Relaxed point defects in BeMg3Li2In2Te8 (P-4)

Each is one defect in a periodic cell, named by the atoms that it adds and removes. Nearby atoms may have rearranged, and its site needn't be the most stable one. Unless it was free, the lattice is the bulk crystal's, which may come from another functional.

In in place of one Mg atom (Be4In9Li8Mg11Te32, charge -1), relaxed in r2SCAN+rVV10:
64
Lattice="-12.6752 0 0 0 -12.6752 0 -6.3376 -6.3376 12.513" pbc="T T T"
Mg -3.183 -9.491 0.015
Be -6.342 -6.369 0.025
Be -12.674 -0.025 0.024
Be -6.36 -0.037 0.008
Mg -9.519 -9.522 0.051
Te -11.305 -4.8 1.307
Te -11.247 -11.257 1.432
Te -4.932 -11.205 1.394
Te -1.401 -7.846 1.404
Te -4.897 -4.894 1.427
Te -7.753 -1.571 1.369
Te -1.455 -1.505 1.391
Te -7.791 -7.822 1.451
In -9.575 -12.878 3
In -3.186 -12.683 3.018
Li -12.689 -9.573 3.029
In -3.115 -6.358 3.047
In -9.646 -6.293 2.978
Li -12.734 -3.211 2.989
Li -6.339 -3.226 3.039
Li -6.394 -9.628 3.103
Te -4.763 -14.343 4.629
Te -7.996 -11.336 4.646
Te -11.155 -7.995 4.617
Te -4.79 -7.918 4.627
Te -7.969 -4.71 4.638
Te -11.252 -14.384 4.655
Te -14.277 -11.071 4.652
Te -14.194 -4.734 4.664
In -8.274 -8.483 5.213
Mg -15.785 -15.824 6.263
Mg -9.558 -15.847 6.275
Mg -6.336 -12.757 6.303
Mg -12.584 -12.572 6.341
Mg -3.198 -9.479 6.254
Mg -12.67 -6.403 6.312
Mg -6.388 -6.322 6.358
Te -10.9 -10.863 7.668
Te -8.013 -14.261 7.94
Te -14.28 -14.187 7.9
Te -4.759 -11.09 7.89
Te -14.337 -7.925 7.94
Te -11.071 -4.79 7.941
Te -4.689 -4.733 7.904
Te -8.038 -7.79 8.126
Li -9.652 -12.563 9.38
In -12.61 -9.625 9.402
In -6.358 -15.852 9.524
In -12.704 -15.836 9.52
Li -15.879 -12.672 9.498
In -6.391 -9.492 9.52
Li -15.86 -6.336 9.523
Li -9.602 -6.27 9.676
Te -14.177 -17.59 11.142
Te -17.53 -14.113 11.125
Te -11.194 -14.09 11.111
Te -14.132 -11.31 11.085
Te -7.863 -11.289 11.085
Te -17.536 -7.768 11.125
Te -11.262 -7.821 11.126
Te -7.814 -17.578 11.175
Mg -15.811 -9.54 12.423
Be -6.368 -12.689 12.483
Mg -9.535 -9.535 12.492

In in place of one Be atom (Be3In9Li8Mg12Te32, charge +1), loosely relaxed in r2SCAN+rVV10:
64
Lattice="-12.6752 0 0 0 -12.6752 0 -6.3376 -6.3376 12.513" pbc="T T T"
Mg -3.222 -9.429 0.039
Be -12.672 -6.338 0.004
Be -6.334 -6.34 0
Mg -9.445 -3.238 0.035
Te -4.913 -11.2 1.389
Te -7.734 -7.81 1.405
Te -1.415 -7.811 1.404
Te -11.25 -4.86 1.396
Te -4.932 -4.866 1.397
Te -7.75 -1.478 1.395
Te -11.117 -11.018 1.576
Te -1.552 -1.668 1.585
Li -6.318 -9.505 3
In -9.498 -6.344 3.008
In -3.173 -6.327 3.007
Li -6.344 -3.187 3
In -9.413 -12.693 3.087
In -3.26 -12.663 3.086
Li -12.737 -9.431 3.102
Li -12.594 -3.257 3.104
Te -11.102 -14.277 4.627
Te -4.827 -14.339 4.644
Te -14.249 -11.073 4.62
Te -7.856 -11.006 4.643
Te -4.772 -7.965 4.608
Te -11.098 -7.945 4.642
Te -14.256 -4.719 4.639
Te -7.905 -4.704 4.612
Mg -3.169 -9.504 6.239
Mg -6.335 -6.334 6.229
Mg -9.506 -3.17 6.247
Mg -15.845 -15.842 6.266
Mg -12.675 -12.672 6.277
Mg -6.335 -12.668 6.252
Mg -9.512 -9.504 6.265
Mg -12.677 -6.333 6.255
Te -14.309 -14.237 7.896
Te -8.01 -14.174 7.862
Te -4.657 -11.168 7.867
Te -11.037 -11.116 7.9
Te -14.294 -7.91 7.867
Te -7.942 -7.904 7.883
Te -11.056 -4.765 7.875
Te -4.727 -4.77 7.892
In -6.323 -15.743 9.403
In -6.352 -9.603 9.404
Li -9.581 -6.411 9.426
Li -15.763 -6.276 9.432
In -12.671 -15.838 9.491
Li -15.83 -12.699 9.528
Li -9.511 -12.663 9.532
In -12.684 -9.515 9.487
Te -8.003 -17.437 10.922
Te -17.355 -7.908 10.929
Te -14.145 -17.59 11.113
Te -17.542 -14.099 11.117
Te -11.21 -14.078 11.103
Te -14.139 -11.275 11.105
Te -7.804 -11.25 11.117
Te -11.206 -7.763 11.106
Mg -15.775 -15.789 12.469
Mg -9.57 -9.558 12.465
Be -12.67 -6.34 12.507
In -6.345 -6.337 12.501

In in place of one Be atom (Be3In9Li8Mg12Te32, charge -1), relaxed in r2SCAN+rVV10:
64
Lattice="-12.6752 0 0 0 -12.6752 0 -6.3376 -6.3376 12.513" pbc="T T T"
In -11.616 -1.134 1.001
Te -4.998 -11.12 1.355
Te -7.744 -7.803 1.373
Te -1.458 -7.791 1.367
Te -11.277 -4.856 1.36
Te -4.969 -4.873 1.383
Te -7.787 -1.404 1.378
Te -11.069 -10.916 1.579
Te -1.806 -1.691 1.577
In -9.531 -6.345 2.95
Li -6.42 -3.176 2.949
In -3.401 -12.676 3.032
Li -6.334 -9.448 3.022
In -3.162 -6.288 2.993
In -9.349 -12.463 3.115
Li -12.766 -9.448 3.053
Li -12.684 -3.154 3.066
Te -4.93 -14.355 4.648
Te -11.064 -14.171 4.624
Te -14.339 -11.08 4.555
Te -11.114 -7.949 4.603
Te -4.79 -7.898 4.617
Te -7.968 -4.701 4.588
Te -14.241 -4.712 4.67
Te -7.738 -10.952 4.788
Mg -9.555 -15.817 6.237
Mg -3.215 -15.814 6.235
Mg -12.712 -12.618 6.221
Mg -3.225 -9.526 6.207
Mg -12.63 -6.33 6.242
Mg -6.382 -6.293 6.248
Mg -9.51 -9.443 6.274
Mg -6.383 -12.777 6.361
Te -14.302 -14.221 7.848
Te -4.673 -11.219 7.831
Te -14.276 -7.93 7.764
Te -8.079 -14.245 7.946
Te -11.066 -11.083 7.862
Te -7.986 -7.85 7.914
Te -11.027 -4.782 7.894
Te -4.807 -4.681 7.86
Li -15.74 -6.209 9.241
In -6.313 -9.565 9.366
In -12.663 -15.824 9.455
Li -15.821 -12.693 9.515
Li -9.541 -12.62 9.518
In -12.708 -9.481 9.464
In -6.491 -15.884 9.579
Li -9.429 -6.229 9.609
Te -17.226 -7.92 10.644
Te -14.192 -17.551 11.039
Te -17.574 -14.072 11.056
Te -11.18 -14.108 11.092
Te -14.109 -11.28 11.098
Te -7.815 -11.204 11.076
Te -11.246 -7.718 11.058
Te -7.728 -17.638 11.263
Mg -9.472 -15.893 12.427
Mg -15.821 -15.758 12.443
Mg -9.645 -9.554 12.422
Mg -15.819 -9.517 12.424
Be -12.716 -18.968 12.475
Be -12.65 -12.707 12.493
Be -6.353 -12.671 12.478

In in place of one Mg atom (Be8In17Li16Mg23Te64, charge +1), relaxed in r2SCAN+rVV10:
128
Lattice="0 12.6752 -12.513 12.6752 0 -12.513 -12.6752 0 -12.513" pbc="T T T"
Te 1.565 11.044 -32.913
Mg -0.038 12.654 -31.322
Te 1.631 7.893 -29.65
Te -1.63 11.12 -29.643
Te 4.706 11.101 -29.645
In 0.002 3.166 -28.046
Li -3.159 6.337 -28.026
Li 3.171 6.338 -28.033
In -6.34 9.513 -28.041
In 0.004 9.5 -28.042
In 6.349 9.498 -28.029
Li -3.175 12.673 -28.029
Li 3.204 12.653 -28.018
Li 9.514 12.664 -28.024
Te 1.482 4.918 -26.431
Te -1.476 7.76 -26.417
Te 4.856 7.756 -26.422
Te -4.858 11.253 -26.419
Te 1.482 11.261 -26.432
Te 7.821 11.254 -26.421
Mg -3.161 3.164 -25.024
Be 0.005 6.331 -25.028
Mg -3.167 9.506 -25.031
Mg 3.176 9.515 -25.038
Be 6.343 12.663 -25.012
Te 1.412 1.503 -23.649
Te 4.93 4.836 -23.646
Te -1.411 4.85 -23.623
Te -4.92 7.824 -23.64
Te 1.415 7.83 -23.631
Te 7.754 7.827 -23.632
Te -7.749 11.183 -23.632
Te -1.416 11.188 -23.637
Te 4.919 11.181 -23.624
Te 11.262 11.186 -23.63
In 3.221 6.375 -22.071
In -9.555 12.64 -22.074
Li -0.016 3.139 -22.017
In -3.178 6.334 -22.028
Li -6.334 9.497 -22.008
Li 0.001 9.513 -22.007
Li 6.349 9.509 -22.005
In 9.501 12.665 -22.035
Te -1.577 1.628 -20.41
Te 4.787 1.593 -20.428
Te -4.777 4.716 -20.404
Te 1.55 4.748 -20.427
Te 7.917 4.711 -20.409
Te -7.901 7.961 -20.411
Te -1.565 7.96 -20.414
Te 4.774 7.968 -20.396
Te 11.108 7.962 -20.402
Te -4.773 11.055 -20.415
Te 1.564 11.053 -20.41
Te 7.907 11.051 -20.401
Mg -3.188 3.162 -18.774
In 3.165 3.167 -18.781
Mg -6.342 6.34 -18.769
Mg 6.376 6.356 -18.805
Mg -9.501 9.489 -18.772
Mg -3.17 9.507 -18.771
Mg 3.163 9.526 -18.77
Mg 9.506 9.504 -18.769
Mg -0.025 6.381 -18.73
Mg -6.312 12.635 -18.731
Te 1.608 1.548 -17.113
Te -4.707 1.556 -17.131
Te 7.982 1.555 -17.141
Te -7.971 4.782 -17.136
Te -1.642 4.78 -17.142
Te 4.73 4.783 -17.115
Te 11.046 4.782 -17.132
Te -4.705 7.897 -17.137
Te 1.633 7.912 -17.131
Te 7.968 7.89 -17.126
Te -1.631 11.116 -17.138
Te 4.708 11.12 -17.136
Li -9.506 -0.001 -15.519
In 6.372 3.115 -15.484
In -6.338 3.174 -15.533
In -0.034 3.219 -15.485
Li -3.173 6.345 -15.513
Li 3.138 6.354 -15.509
In -0.01 9.516 -15.516
Te -7.816 1.42 -13.918
Te -1.481 1.415 -13.912
Te 4.846 1.41 -13.891
Te 11.192 1.424 -13.915
Te -4.851 4.913 -13.914
Te 1.493 4.925 -13.893
Te 7.819 4.918 -13.912
Te 4.858 7.75 -13.921
Te -1.482 7.758 -13.908
Te 1.484 11.257 -13.909
Be -6.337 0.005 -12.516
Be 0.009 0.001 -12.508
Mg -9.504 3.17 -12.548
Mg -3.173 3.173 -12.511
Mg 3.17 3.169 -12.491
Be -6.326 6.339 -12.52
Be -0.003 6.346 -12.501
Be 6.331 6.334 -12.509
Mg -3.167 9.507 -12.515
Mg 3.166 9.497 -12.526
Be -0.007 12.673 -12.52
Te -4.925 1.488 -11.111
Te 1.417 1.489 -11.112
Te 7.755 1.489 -11.118
Te -1.415 4.847 -11.117
Te 4.923 4.848 -11.112
Te 1.421 7.829 -11.115
In -3.158 0.004 -9.515
In 3.174 0.002 -9.508
Li -6.316 3.198 -9.504
Li 0.002 3.169 -9.49
Li 6.339 3.166 -9.49
In -3.161 6.348 -9.522
In 3.166 6.336 -9.509
Li -0.006 9.5 -9.495
Te -1.561 1.623 -7.891
Te 4.774 1.627 -7.891
Te 1.565 4.712 -7.892
Mg 0.005 0 -6.255
Mg 6.339 0.004 -6.261
Mg -3.151 3.175 -6.26
Mg 3.168 3.169 -6.258
Mg 0 6.334 -6.261
Te 1.634 1.557 -4.622

Mg in place of one Li atom (Be8In16Li15Mg25Te64, charge +1), relaxed in r2SCAN+rVV10:
128
Lattice="0 12.6752 -12.513 12.6752 0 -12.513 -12.6752 0 -12.513" pbc="T T T"
Te 1.566 11.044 -32.914
Mg 0.031 12.652 -31.247
Te 1.631 7.892 -29.644
Te -1.633 11.114 -29.643
Te 4.707 11.116 -29.642
In -0.001 3.168 -28.062
Li -3.168 6.341 -28.032
Li 3.172 6.339 -28.026
In -6.338 9.507 -28.039
In 0.009 9.506 -28.038
In 6.339 9.506 -28.036
Li -9.504 12.671 -28.032
Li -3.166 12.673 -28.024
Li 3.173 12.666 -28.019
Li 9.507 12.671 -28.025
Te 1.48 4.907 -26.426
Te -1.48 7.757 -26.421
Te 4.859 7.757 -26.421
Te -4.854 11.252 -26.422
Te 1.48 11.252 -26.419
Te 7.819 11.254 -26.421
Be 0.025 6.348 -25.045
Mg -3.159 9.517 -25.031
Mg 3.179 9.514 -25.04
Be 6.327 12.668 -25.03
Te -1.474 4.877 -23.65
Te 1.477 1.464 -23.647
Te 4.947 4.84 -23.634
Te -4.924 7.834 -23.645
Te 1.411 7.834 -23.635
Te 7.76 7.829 -23.628
Te -7.749 11.183 -23.642
Te -1.415 11.186 -23.627
Te 4.92 11.184 -23.626
Te 11.269 11.178 -23.632
In 3.214 6.377 -22.078
In 9.468 12.639 -22.077
Mg 0.003 3.173 -22.009
In -3.221 6.379 -21.978
Li -6.335 9.506 -22.003
Li 0.003 9.517 -22.004
Li 6.342 9.506 -22.005
In -9.451 12.638 -21.975
Te -1.603 1.593 -20.384
Te 4.796 1.633 -20.395
Te -4.791 4.706 -20.398
Te 1.609 4.749 -20.382
Te 7.912 4.716 -20.407
Te -7.902 7.964 -20.408
Te -1.562 7.971 -20.402
Te 4.773 7.962 -20.397
Te 11.113 7.962 -20.407
Te -4.77 11.05 -20.408
Te 1.566 11.053 -20.406
Te 7.908 11.055 -20.397
Mg -6.352 6.349 -18.755
Mg 6.351 6.331 -18.769
Mg -9.496 9.495 -18.758
Mg -3.177 9.518 -18.758
Mg 3.162 9.516 -18.769
Mg 9.514 9.497 -18.77
Mg -6.319 12.664 -18.753
Mg 3.194 3.136 -18.734
Mg -3.194 3.2 -18.736
Mg -0.028 6.364 -18.733
Te -4.703 1.55 -17.133
Te 1.628 1.56 -17.116
Te 7.975 1.562 -17.126
Te -7.972 4.776 -17.129
Te -1.626 4.776 -17.121
Te 4.704 4.788 -17.133
Te 11.039 4.784 -17.135
Te -4.704 7.896 -17.129
Te 1.635 7.9 -17.128
Te 7.969 7.9 -17.134
Te -1.629 11.122 -17.131
Te 4.708 11.115 -17.135
In -6.331 3.174 -15.53
In 0 3.169 -15.497
In 6.33 3.163 -15.529
Li -3.168 6.343 -15.508
Li 3.169 6.339 -15.509
In -0.008 9.51 -15.524
Te -7.809 1.413 -13.921
Te -1.485 1.415 -13.903
Te 4.851 1.424 -13.908
Te 11.197 1.429 -13.91
Te -4.848 4.913 -13.911
Te 1.487 4.922 -13.904
Te 7.81 4.926 -13.922
Te -1.477 7.76 -13.906
Te 4.854 7.763 -13.908
Te 1.482 11.258 -13.908
Mg 9.462 3.145 -12.56
Mg -9.461 3.194 -12.558
Be -6.324 0.005 -12.511
Be 0.001 -0.001 -12.506
Mg -3.163 3.17 -12.511
Mg 3.166 3.169 -12.511
Be -6.321 6.344 -12.519
Be 0.003 6.338 -12.506
Be 6.327 6.334 -12.512
Mg -3.174 9.499 -12.527
Mg 3.162 9.5 -12.517
Be -0.021 12.665 -12.529
Te -4.912 1.488 -11.116
Te 1.415 1.491 -11.118
Te 7.733 1.497 -11.122
Te -1.412 4.848 -11.117
Te 4.916 4.85 -11.116
Te 1.42 7.827 -11.116
In -3.162 0.002 -9.508
In 3.165 0.002 -9.517
Li -6.312 3.166 -9.491
Li 0.002 3.168 -9.492
Li 6.318 3.17 -9.491
In -3.161 6.338 -9.517
In 3.166 6.336 -9.508
Li 0.005 9.493 -9.49
Te -1.562 1.627 -7.891
Te 4.767 1.623 -7.893
Te 1.564 4.712 -7.891
Mg 0.001 0.002 -6.261
Mg 6.327 0.007 -6.257
Mg -3.168 3.167 -6.26
Mg 3.167 3.17 -6.26
Mg 0.001 6.337 -6.261
Te 1.637 1.554 -4.621

Li in place of one Be atom (Be7In16Li17Mg24Te64, charge -1), relaxed in r2SCAN+rVV10:
128
Lattice="0 12.6752 -12.513 12.6752 0 -12.513 -12.6752 0 -12.513" pbc="T T T"
Te 1.6 11.085 -32.937
Mg 3.164 9.523 -31.301
Te 1.64 7.909 -29.652
Te -1.626 11.12 -29.654
Te 4.705 11.11 -29.647
Li 9.498 12.671 -28.063
In -0.078 3.202 -28.041
Li -3.173 6.337 -28.022
Li 3.161 6.334 -28.029
In -6.35 9.506 -28.039
In -0.005 9.504 -28.043
In 6.337 9.51 -28.034
Li -3.167 12.673 -28.032
Te 1.464 4.924 -26.439
Te -1.485 7.762 -26.417
Te 4.854 7.755 -26.427
Te 1.482 11.25 -26.423
Te 7.823 11.249 -26.425
Te -4.857 11.253 -26.429
Li 0.004 -0.001 -25.005
Mg 3.189 3.207 -25.023
Be -6.336 6.336 -25.019
Be 0.003 6.333 -25.021
Mg -3.176 9.508 -25.03
Mg 3.17 9.499 -25.028
Be -6.342 12.673 -25.024
Te -1.416 4.845 -23.624
Te 4.94 4.864 -23.631
Te -4.924 7.831 -23.624
Te 1.421 7.826 -23.623
Te 7.738 7.813 -23.633
Te -7.751 11.201 -23.615
Te -1.42 11.185 -23.628
Te 4.918 11.182 -23.632
Te 1.532 1.651 -23.522
Te 11.145 11.025 -23.52
Li -0.002 3.184 -21.957
In -3.165 6.337 -22.031
In 3.17 6.325 -22.023
Li -6.342 9.514 -22.004
Li 0.002 9.505 -22
Li 6.336 9.5 -22.007
In 9.468 12.593 -22.02
In 3.172 12.67 -22.021
Te -1.601 1.59 -20.422
Te 4.828 1.639 -20.358
Te -4.771 4.716 -20.405
Te 1.573 4.72 -20.383
Te 7.902 4.719 -20.414
Te -7.905 7.959 -20.405
Te -1.572 7.962 -20.405
Te 4.775 7.957 -20.413
Te 11.104 7.955 -20.381
Te -4.761 11.043 -20.402
Te 7.848 11.035 -20.356
Te 1.564 11.055 -20.397
Mg -6.35 0.009 -18.757
Mg 0.001 0 -18.801
Mg -3.166 3.15 -18.786
Mg 3.183 3.168 -18.764
Mg 9.505 3.18 -18.774
Mg -12.665 6.344 -18.776
Mg -6.338 6.337 -18.77
Mg -0.01 6.329 -18.778
Mg 6.339 6.338 -18.769
Mg -3.155 9.51 -18.756
Mg 3.169 9.494 -18.773
Mg 9.494 9.506 -18.764
Mg -6.326 12.665 -18.759
Te 11.028 4.83 -17.176
Te 1.647 7.842 -17.176
Te -4.706 1.563 -17.131
Te 1.627 1.555 -17.14
Te 7.969 1.56 -17.148
Te -7.966 4.778 -17.133
Te -1.641 4.766 -17.14
Te 4.713 4.78 -17.123
Te -4.709 7.897 -17.133
Te 7.965 7.893 -17.121
Te -1.602 11.081 -17.118
Te 4.707 11.112 -17.148
Li -9.495 0 -15.548
Li 3.169 -0.001 -15.52
In -6.338 3.165 -15.52
In 0.004 3.171 -15.53
In 6.352 3.167 -15.526
Li -3.16 6.339 -15.517
Li 3.175 6.333 -15.51
In 0.076 9.47 -15.53
Te 11.046 1.53 -14.005
Te 1.628 11.14 -14.008
Te -7.823 1.424 -13.911
Te -1.481 1.424 -13.909
Te 4.858 1.421 -13.915
Te -4.852 4.919 -13.914
Te 1.485 4.911 -13.905
Te 7.805 4.931 -13.903
Te -1.465 7.75 -13.926
Te 4.872 7.74 -13.905
Be 0.001 -0.001 -12.51
Be 6.344 0 -12.511
Mg -3.166 3.176 -12.515
Mg 3.179 3.167 -12.517
Mg 9.476 3.186 -12.521
Be -6.336 6.338 -12.512
Be -0.002 6.34 -12.509
Mg -3.184 9.471 -12.51
Mg 3.201 9.487 -12.525
Te -4.916 1.493 -11.121
Te 1.421 1.489 -11.116
Te 7.751 1.471 -11.101
Te -1.419 4.849 -11.108
Te 4.926 4.842 -11.11
Te 1.418 7.828 -11.113
In -3.17 0.005 -9.509
In -9.469 0.081 -9.51
Li -6.333 3.172 -9.494
Li 0.001 3.167 -9.486
Li 6.344 3.157 -9.489
In 3.166 6.338 -9.518
In -3.169 6.352 -9.511
Li 0.005 9.486 -9.446
Te -1.563 1.619 -7.885
Te 4.76 1.632 -7.886
Te 1.573 4.712 -7.892
Mg 0 -0.001 -6.227
Mg 3.153 3.164 -6.241
Te 1.601 1.59 -4.604

Li in place of one Mg atom (Be8In16Li17Mg23Te64, charge -1), relaxed in r2SCAN+rVV10:
128
Lattice="0 12.6752 -12.513 12.6752 0 -12.513 -12.6752 0 -12.513" pbc="T T T"
Te 1.577 11.055 -32.924
Mg -0.003 6.333 -31.267
Mg 3.161 9.509 -31.286
Mg 0.007 12.671 -31.298
Te -1.624 11.118 -29.651
Te 4.707 11.118 -29.654
Te 1.643 7.89 -29.64
In 0.031 3.217 -27.976
Li -3.165 6.337 -28.035
Li 3.146 6.301 -27.993
In -6.34 9.516 -28.042
In 0.001 9.499 -28.042
In 6.33 9.506 -28.035
Te 1.499 4.91 -26.356
Te -1.493 7.771 -26.425
Te 4.866 7.755 -26.419
Te -4.845 11.244 -26.426
Te 1.485 11.251 -26.427
Te 7.82 11.256 -26.425
Be 0.013 6.339 -25.051
Be -0.006 0.012 -24.994
Mg -3.153 3.164 -25.028
Li 3.162 3.165 -25.02
Be -6.338 6.34 -25.025
Be 6.343 6.322 -24.998
Mg -9.502 9.523 -25.03
Mg -3.169 9.507 -25.031
Mg 3.167 9.491 -25.031
Be 0.003 12.672 -25.026
Te 1.415 1.507 -23.693
Te 4.917 4.83 -23.698
Te -1.414 4.853 -23.633
Te -4.923 7.829 -23.628
Te 1.419 7.83 -23.625
Te 7.767 7.836 -23.627
Te -7.757 11.185 -23.624
Te -1.415 11.185 -23.628
Te 4.918 11.183 -23.63
Te 11.245 11.174 -23.622
In 3.219 6.306 -22.089
Li 0.034 3.147 -22.031
In -3.167 6.331 -22.031
Li -6.344 9.509 -22.003
Li 0.008 9.502 -22.004
Li 6.34 9.503 -21.998
Te -1.562 1.635 -20.407
Te 4.756 1.615 -20.43
Te -4.772 4.717 -20.399
Te 1.583 4.727 -20.428
Te 7.898 4.705 -20.41
Te -7.9 7.954 -20.396
Te -1.569 7.962 -20.405
Te 4.762 7.959 -20.412
Te 11.109 7.955 -20.399
Te -4.769 11.053 -20.406
Te 1.562 11.059 -20.397
Te 7.903 11.058 -20.399
Mg -6.334 0.006 -18.755
Mg -3.173 3.164 -18.765
Mg 3.17 3.17 -18.797
Mg 9.508 3.175 -18.767
Mg 0.017 6.333 -18.791
Mg 6.333 6.344 -18.785
Mg -3.17 9.507 -18.771
Mg 3.175 9.503 -18.775
Mg 9.506 9.507 -18.769
Mg -9.508 3.169 -18.741
Mg -6.345 6.322 -18.749
Te -4.711 1.569 -17.127
Te 1.634 1.563 -17.141
Te 7.961 1.554 -17.142
Te -7.958 4.764 -17.11
Te -1.622 4.784 -17.143
Te 4.706 4.776 -17.141
Te 11.047 4.768 -17.129
Te -4.708 7.9 -17.134
Te 1.63 7.897 -17.138
Te 7.963 7.897 -17.136
Te -1.63 11.113 -17.135
Te 4.694 11.123 -17.13
Li -9.486 0.031 -15.483
Li -3.17 0 -15.523
Li 3.17 -0.001 -15.521
Li 9.508 0.004 -15.518
In -6.373 3.119 -15.463
In -0.002 3.167 -15.531
In 6.34 3.173 -15.531
Li -3.17 6.331 -15.519
Li 3.17 6.337 -15.521
In 0.006 9.509 -15.521
Te -1.483 1.424 -13.908
Te 4.857 1.423 -13.911
Te 11.188 1.42 -13.916
Te -4.852 4.915 -13.92
Te 1.482 4.915 -13.911
Te 7.823 4.914 -13.908
Te -1.483 7.756 -13.912
Te 4.854 7.762 -13.912
Te 1.472 11.258 -13.903
Te -7.841 1.425 -13.844
Be -6.352 -0.001 -12.54
Be 6.34 0 -12.508
Mg -3.181 3.175 -12.518
Mg 3.17 3.169 -12.517
Be -0.001 6.337 -12.508
Mg -3.169 9.506 -12.514
Te -4.924 1.486 -11.125
Te 1.421 1.49 -11.116
Te 7.756 1.492 -11.113
Te -1.417 4.846 -11.113
Te 4.918 4.848 -11.115
Te 1.42 7.83 -11.118
In -9.555 0.034 -9.575
In -3.172 0.009 -9.521
In 3.173 -0.001 -9.508
In 9.512 0.002 -9.508
Li -6.371 3.193 -9.526
Li 0.002 3.167 -9.485
Li 6.339 3.168 -9.485
In -3.174 6.337 -9.509
In 3.166 6.339 -9.508
Li 0.002 9.507 -9.483
Te -1.568 1.622 -7.887
Te 4.767 1.627 -7.883
Te 1.57 4.713 -7.883
Mg -6.354 0.008 -6.279
Mg 0.006 0.017 -6.238
Te 1.618 1.574 -4.596

Mg in place of one In atom (Be8In15Li16Mg25Te64, charge -1), relaxed in r2SCAN+rVV10:
128
Lattice="0 12.6752 -12.513 12.6752 0 -12.513 -12.6752 0 -12.513" pbc="T T T"
Te 1.563 11.047 -32.923
Mg -3.168 9.51 -31.28
Mg 3.167 9.513 -31.282
Te -1.632 11.12 -29.655
Te 1.629 7.899 -29.644
Te 4.698 11.122 -29.638
In -0.002 3.17 -28.039
Li -3.173 6.337 -28.029
Li 3.173 6.338 -28.028
In -6.34 9.507 -28.031
In -0.005 9.519 -28.04
In 6.335 9.508 -28.045
Li 9.503 12.673 -28.028
Te 1.482 4.914 -26.42
Te -1.484 7.759 -26.424
Te 4.859 7.759 -26.418
Te 1.473 11.249 -26.411
Te -4.851 11.258 -26.427
Te 7.813 11.256 -26.419
Be -0.004 6.337 -25.02
Mg -3.169 9.51 -25.026
Mg 3.165 9.508 -25.033
Te 1.421 1.489 -23.624
Te -1.423 4.849 -23.622
Te 4.919 4.848 -23.628
Te -4.924 7.828 -23.632
Te 1.42 7.823 -23.63
Te 7.758 7.827 -23.626
Te -7.754 11.186 -23.631
Te -1.418 11.159 -23.604
Te 4.915 11.187 -23.625
Te 11.253 11.191 -23.629
Li 0 3.168 -21.987
In -3.178 6.342 -22.016
In 3.159 6.325 -22.015
Li -6.338 9.505 -21.999
Li 0.009 9.498 -21.996
Li 6.337 9.506 -22.005
In -9.501 12.671 -22.016
In -3.175 12.67 -22.035
Te -1.571 1.624 -20.387
Te 4.781 1.633 -20.415
Te -4.782 4.706 -20.414
Te 1.567 4.715 -20.387
Te 7.905 4.718 -20.401
Te -7.902 7.959 -20.394
Te -1.566 7.967 -20.41
Te 4.77 7.961 -20.407
Te 11.104 7.959 -20.4
Te -4.775 11.055 -20.396
Te 1.569 11.055 -20.402
Te 7.902 11.052 -20.406
Mg -6.332 0.005 -18.765
Mg 6.326 0.003 -18.768
Mg -9.503 3.174 -18.77
Mg -12.67 6.341 -18.773
Mg -6.326 6.336 -18.767
Mg 6.329 6.333 -18.766
Mg -3.17 9.501 -18.769
Mg 3.164 9.502 -18.769
Mg -0.005 12.673 -18.773
Mg 0.045 0.027 -18.741
Mg 3.139 3.117 -18.745
Mg -3.142 3.22 -18.743
Mg -0.05 6.311 -18.742
Te -4.696 1.56 -17.141
Te 1.611 1.573 -17.12
Te 7.961 1.562 -17.13
Te -7.961 4.776 -17.13
Te -1.613 4.766 -17.119
Te 4.694 4.778 -17.143
Te 11.044 4.778 -17.137
Te -4.7 7.894 -17.122
Te 1.628 7.894 -17.143
Te 7.964 7.898 -17.135
Te -1.63 11.114 -17.133
Te 4.707 11.115 -17.137
Li -9.503 -0.001 -15.515
Li -3.135 0.027 -15.487
Li 3.136 0.025 -15.534
In -6.314 3.17 -15.524
Mg -0.001 3.169 -15.535
In 6.313 3.169 -15.526
Li -3.136 6.312 -15.533
Li 3.131 6.309 -15.491
In 0.001 9.494 -15.527
Te -7.813 1.425 -13.912
Te -1.44 1.428 -13.924
Te 4.838 1.429 -13.896
Te 11.192 1.424 -13.907
Te -4.839 4.91 -13.895
Te 1.439 4.911 -13.925
Te 7.811 4.912 -13.913
Te -1.475 7.765 -13.895
Te 4.847 7.753 -13.915
Te 1.481 11.252 -13.911
Be -12.672 0 -12.507
Be -6.332 0.002 -12.508
Be -0.052 0.001 -12.518
Be 6.328 0.005 -12.51
Mg -3.117 3.122 -12.548
Mg -9.501 3.165 -12.513
Mg 3.119 3.22 -12.548
Mg 9.5 3.174 -12.513
Be -6.329 6.333 -12.509
Be 0.052 6.338 -12.517
Be 6.331 6.336 -12.509
Mg -3.167 9.507 -12.52
Mg 3.169 9.503 -12.513
Te -4.92 1.496 -11.117
Te 1.408 1.487 -11.13
Te 7.753 1.491 -11.116
Te 4.92 4.844 -11.114
Te -1.408 4.853 -11.128
Te 1.418 7.855 -11.09
In 3.154 0.015 -9.523
In 9.512 0.014 -9.502
Li -6.33 3.171 -9.494
Li 0.001 3.168 -9.502
Li 6.33 3.165 -9.493
In -3.156 6.324 -9.522
In 3.174 6.345 -9.52
Li -0.01 9.514 -9.482
Te -1.571 1.621 -7.895
Te 4.768 1.62 -7.888
Te 1.571 4.717 -7.894
Mg -3.174 3.164 -6.259
Te 1.629 1.56 -4.622
